Relaxed surfaces of TiRe2B4 (Immm)

Miller indices refer to the conventional cell with roughly a = 3.0 Å, b = 3.1 Å, c = 14.0 Å. A slab's termination, or an adsorbate's site, needn't be the most stable one. Unless it was free, the lattice is the bulk crystal's, which may come from another functional.

A (112) slab (20 B, 10 Re and 5 Ti atoms), relaxed in r2SCAN:
35
Lattice="4.2848 0 0 -0.043 7.3934 0 0 0 23.8923" pbc="T T F"
B 1.113 1.73 7.431
B 0.039 5.925 7.553
B 0.061 0.291 7.786
Re 3.236 2.249 7.838
Ti 2.149 6.814 7.831
B 3.196 4.711 8.034
Re 1.061 4.013 8.193
B 3.297 0.798 9.368
B 2.2 5.317 9.602
Re 1.114 1.506 9.698
Ti 0.058 6.168 9.888
B 2.197 6.986 10.109
Re 3.23 3.41 10.173
B 1.107 4.111 10.362
B 1.186 0.177 11.455
Re 3.317 0.903 11.644
B 0.085 4.683 11.689
Ti 2.228 5.532 11.946
Re 1.183 2.767 12.248
B 0.087 6.38 12.203
B 3.314 3.493 12.438
B 3.35 6.953 13.53
Re 1.27 0.26 13.72
B 2.259 4.078 13.783
Ti 0.114 4.895 14.004
Re 3.385 2.164 14.194
B 2.256 5.747 14.29
B 1.203 2.872 14.524
Re 3.396 7.05 15.7
B 1.26 6.352 15.858
Re 1.263 1.421 16.054
B 0.154 3.379 16.107
Ti 2.308 4.25 16.061
B 0.133 5.138 16.339
B 3.387 1.94 16.461

A (112) slab with B2Re2Ti beyond the crystal's formula (46 B, 24 Re and 12 Ti atoms), relaxed in r2SCAN:
82
Lattice="4.2848 0 0 -0.0859 14.7868 0 0 0 25.9424" pbc="T T F"
B 1.116 1.803 7.421
B 1.068 9.017 7.398
B 0.031 5.917 7.537
B 0.016 7.632 7.652
Re 3.216 2.32 7.849
Ti 2.148 6.82 7.843
Re 3.203 9.556 7.843
Ti 2.115 14.382 7.807
B 0.107 0.463 7.932
B 3.191 4.722 8.035
Re 1.062 4.044 8.191
B 3.16 11.926 8.193
Re 1.021 11.167 8.29
B 3.304 0.827 9.382
B 3.225 8.198 9.432
B 2.138 12.71 9.462
B 2.198 5.328 9.611
Re 1.129 1.548 9.714
Re 1.035 8.891 9.706
Ti 0.011 13.537 9.716
Ti 0.061 6.173 9.893
B 2.19 6.995 10.13
B 2.152 14.374 10.064
Re 3.228 3.427 10.174
Re 3.173 10.755 10.212
B 1.109 4.119 10.366
B 1.071 11.49 10.394
B 1.183 0.141 11.399
B 1.155 7.563 11.478
Re 3.324 0.9 11.636
B 0.087 4.683 11.686
Re 3.294 8.284 11.711
B 0.034 12.066 11.678
Ti 2.227 5.524 11.936
Ti 2.175 12.917 11.903
B 0.084 6.366 12.195
B 0.036 13.757 12.156
Re 1.193 2.778 12.251
Re 1.163 10.166 12.282
B 3.329 3.486 12.447
B 3.294 10.862 12.488
B 3.313 6.957 13.495
B 3.262 14.368 13.454
Re 1.194 0.277 13.661
B 2.273 4.077 13.748
Re 1.164 7.665 13.691
B 2.236 11.472 13.787
Ti 0.13 4.919 14.007
Ti 0.096 12.313 14.04
Re 3.348 2.159 14.231
B 2.271 5.76 14.256
Re 3.318 9.543 14.307
B 2.237 13.164 14.264
B 1.202 2.88 14.464
B 1.174 10.302 14.543
B 1.2 13.74 15.548
B 1.248 6.324 15.577
Re 3.383 14.475 15.731
B 0.167 3.448 15.812
Re 3.414 7.016 15.768
B 0.119 10.856 15.878
Ti 2.296 4.27 16.05
Re 1.322 1.552 16.236
Re 1.228 8.895 16.228
Ti 2.261 11.692 16.227
B 0.159 5.115 16.332
B 3.417 2.245 16.511
B 0.133 12.52 16.48
B 3.338 9.616 16.561
B 3.396 13.304 17.75
Re 1.25 14.063 17.652
Re 1.295 6.399 17.751
B 3.451 5.721 17.908
B 2.251 9.98 18.01
Re 3.439 0.887 18.099
Ti 0.21 3.623 18.1
Re 3.426 8.123 18.093
Ti 0.156 10.847 18.135
B 2.341 2.811 18.291
B 2.326 4.526 18.405
B 1.29 1.426 18.544
B 1.241 8.64 18.521

A (112) slab with B2Re2Ti beyond the crystal's formula (46 B, 24 Re and 12 Ti atoms), relaxed in r2SCAN:
82
Lattice="4.2848 0 0 -0.0859 14.7868 0 0 0 25.9424" pbc="T T F"
B 1.074 9.103 7.442
B 0.041 5.958 7.563
B -0.029 13.256 7.569
B 0.03 7.684 7.752
Ti 2.079 14.065 7.843
B 4.269 0.18 7.931
Re 3.317 2.347 7.856
Ti 2.166 6.851 7.859
Re 3.195 9.613 7.861
B 3.213 4.727 7.954
B 3.145 12.043 8.046
Re 1.084 4.041 8.24
Re 1.015 11.342 8.217
B 3.237 0.754 9.287
B 3.243 8.222 9.435
Re 1.086 1.465 9.482
B 2.216 5.342 9.616
B 2.146 12.676 9.618
Re 1.046 8.907 9.735
Ti 0.072 6.184 9.91
Ti -0.008 13.535 9.88
Re 3.219 3.422 10.143
B 2.204 7.002 10.142
B 2.132 14.367 10.105
Re 3.194 10.765 10.217
B 1.118 4.131 10.393
B 1.061 11.479 10.38
B 1.183 0.224 11.39
B 1.153 7.565 11.493
Re 3.342 0.9 11.613
B 0.082 4.681 11.689
Re 3.285 8.301 11.718
B 0.036 12.068 11.695
Ti 2.225 5.537 11.943
Ti 2.181 12.916 11.932
Re 1.202 2.763 12.211
B 0.086 6.375 12.213
B 0.044 13.768 12.167
Re 1.141 10.168 12.286
B 3.331 3.456 12.417
B 3.284 10.861 12.492
B 3.311 6.987 13.525
B 3.273 14.369 13.45
Re 1.216 0.275 13.656
B 2.272 4.068 13.73
Re 1.155 7.68 13.731
B 2.227 11.461 13.776
Ti 0.132 4.906 14
Ti 0.09 12.314 14.011
Re 3.357 2.142 14.225
B 2.235 13.162 14.247
B 2.275 5.762 14.253
Re 3.3 9.543 14.329
B 1.204 2.878 14.45
B 1.174 10.219 14.552
B 1.239 6.312 15.549
B 1.21 13.751 15.563
Re 3.362 14.465 15.725
B 0.154 3.441 15.801
Re 3.423 7.021 15.799
B 0.139 10.863 15.837
Ti 2.285 4.259 16.032
Ti 2.28 11.695 16.062
Re 1.311 1.536 16.207
B 0.141 5.101 16.327
B 0.125 12.554 16.325
B 3.399 2.221 16.508
Re 1.271 8.978 16.461
B 3.405 9.689 16.655
Re 1.274 6.402 17.702
Re 1.256 13.888 17.725
B 3.411 13.187 17.896
B 3.429 5.716 17.989
B 2.373 10.263 18.012
Re 3.447 0.83 18.081
Ti 0.192 3.592 18.084
Re 3.325 8.096 18.087
Ti 0.192 11.165 18.1
B 2.327 2.759 18.19
B 2.317 4.485 18.379
B 2.3 11.974 18.373
B 1.284 1.34 18.5
